Relaxed surfaces of Sc2PdIn (Fm-3m)

Miller indices refer to the conventional cell with roughly a = 6.8 Å. A slab's termination, or an adsorbate's site, needn't be the most stable one. Unless it was free, the lattice is the bulk crystal's, which may come from another functional.

A (110) slab (6 In, 6 Pd and 12 Sc atoms), relaxed in r2SCAN with the first 8 atoms held:
24
Lattice="4.8506 0 0 0 6.8598 0 0 0 27.0265" pbc="T T F"
Pd 0 0 12.301
Sc 2.425 1.715 12.301
In 0 3.43 12.301
Sc 2.425 5.145 12.301
In 2.425 0 14.726
Sc 0 1.715 14.726
Pd 2.425 3.43 14.726
Sc 0 5.145 14.726
In 0 3.43 7.233
Sc 2.425 1.642 7.375
Sc 2.425 5.218 7.375
Pd 0 0 7.837
Pd 2.425 3.43 9.333
In 2.425 0 9.823
Sc 0 1.775 9.826
Sc 0 5.085 9.826
Sc 2.425 1.655 17.2
In 0 3.43 17.204
Sc 2.425 5.205 17.2
Pd 0 0 17.694
Pd 2.425 3.43 19.19
Sc 0 1.788 19.651
Sc 0 5.072 19.651
In 2.425 0 19.793

A (331) slab (7 In, 7 Pd and 14 Sc atoms), relaxed in r2SCAN with the first 10 atoms held:
28
Lattice="4.8506 0 0 2.4253 10.5717 0 0 0 25.5228" pbc="T T F"
In 2.425 0.556 10.991
Sc 2.425 9.459 11.384
Pd 4.851 7.79 11.778
Sc 2.425 6.12 12.171
In 4.851 4.451 12.565
Sc 2.425 2.782 12.958
Pd 4.851 1.113 13.352
Sc 4.851 10.015 13.745
In 2.425 8.346 14.138
Sc 4.851 6.677 14.532
In 4.851 2.971 7.426
Sc 2.425 4.543 7.925
Sc 2.425 1.412 8.151
Pd 4.851 0.014 8.992
In 2.425 7.285 9.086
Sc 4.851 8.896 9.067
Sc 4.851 5.642 9.849
Sc 4.851 2.334 10.425
Pd 2.425 3.916 10.54
Pd 2.425 5.198 14.789
Sc 4.851 3.313 15.22
In 2.425 1.493 16.097
Pd 4.851 8.836 16.107
Sc 2.425 10.507 16.136
Sc 2.425 7.242 16.866
Pd 4.851 2.511 17.497
Sc 2.425 4.045 17.48
In 4.851 5.695 17.589

A (111) slab (8 In, 8 Pd and 16 Sc atoms), relaxed in r2SCAN with the first 14 atoms held:
32
Lattice="4.8506 0 0 0 8.4015 0 0 0 30.742" pbc="T T F"
Sc 2.425 1.4 12.401
Sc 0 5.601 12.401
In 0 0 13.391
In 2.425 4.201 13.391
Sc 0 2.801 14.381
Sc 2.425 7.001 14.381
Pd 2.425 1.4 15.371
Pd 0 5.601 15.371
Sc 0 0 16.361
Sc 2.425 4.201 16.361
In 0 2.801 17.351
In 2.425 7.001 17.351
Sc 2.425 1.4 18.341
Sc 0 5.601 18.341
Pd 0 0.051 8.088
Sc 0 2.863 8.578
Sc 2.425 6.986 8.551
In 2.425 1.417 8.953
In 0 5.65 9.282
Sc 2.425 4.131 10.414
Sc 0 0.076 10.505
Pd 2.425 6.786 11.579
Pd 0 2.844 11.686
Pd 2.425 4.158 19.056
Pd 0 0.215 19.163
Sc 2.425 6.925 20.237
Sc 0 2.87 20.328
In 2.425 1.352 21.46
In 0 5.584 21.789
Sc 0 0.015 22.191
Sc 2.425 4.139 22.164
Pd 2.425 6.95 22.654

A (311) slab (14 In, 14 Pd and 28 Sc atoms), relaxed in r2SCAN with the first 22 atoms held:
56
Lattice="8.4015 0 0 2.8005 9.2882 0 0 0 29.3782" pbc="T T F"
Sc 8.402 2.533 12.104
Sc 9.802 7.177 12.104
Pd 5.601 3.378 12.621
Pd 7.001 8.022 12.621
Sc 2.801 4.222 13.138
Sc 4.201 8.866 13.138
In 7.001 0.422 13.655
In 8.402 5.066 13.655
Sc 4.201 1.267 14.172
Sc 5.601 5.911 14.172
Pd 1.4 2.111 14.689
Pd 2.801 6.755 14.689
Sc 7.001 2.955 15.206
Sc 8.402 7.599 15.206
In 4.201 3.8 15.723
In 5.601 8.444 15.723
Sc 0 0 16.24
Sc 1.4 4.644 16.24
Pd 5.601 0.844 16.757
Pd 7.001 5.488 16.757
Sc 2.801 1.689 17.274
Sc 4.201 6.333 17.274
In 3.263 4.102 7.523
Sc 8.731 4.98 8.098
Sc 7.167 0.338 8.235
Pd 4.253 1.408 8.932
Pd 5.552 5.791 8.931
In 6.794 3.045 8.962
Sc 1.4 2.158 9.075
Sc 2.779 6.717 9.111
In 8.161 7.615 9.06
Sc 5.515 8.483 9.859
Sc 4.266 3.782 10.225
Pd 1.595 4.549 10.622
Pd 3.008 9.268 10.581
Sc 5.66 0.775 11.019
Sc 7.11 5.486 11.001
In 2.794 1.619 11.586
In 4.264 6.4 11.592
In 8.408 2.603 17.792
In 9.739 7.11 17.786
Sc 5.542 3.447 18.359
Sc 6.893 8.024 18.377
Pd 2.593 4.242 18.797
Pd 4.006 8.961 18.756
Sc 6.936 0.439 19.153
Sc 8.487 5.027 19.52
Sc 1.4 2.064 20.303
In 5.841 5.896 20.318
Sc 2.822 6.793 20.267
In 4.408 1.177 20.417
Pd 6.949 2.814 20.447
Pd 8.451 7.72 20.447
Sc 4.035 3.884 21.143
Sc 5.272 8.53 21.28
In 7.939 0.12 21.855
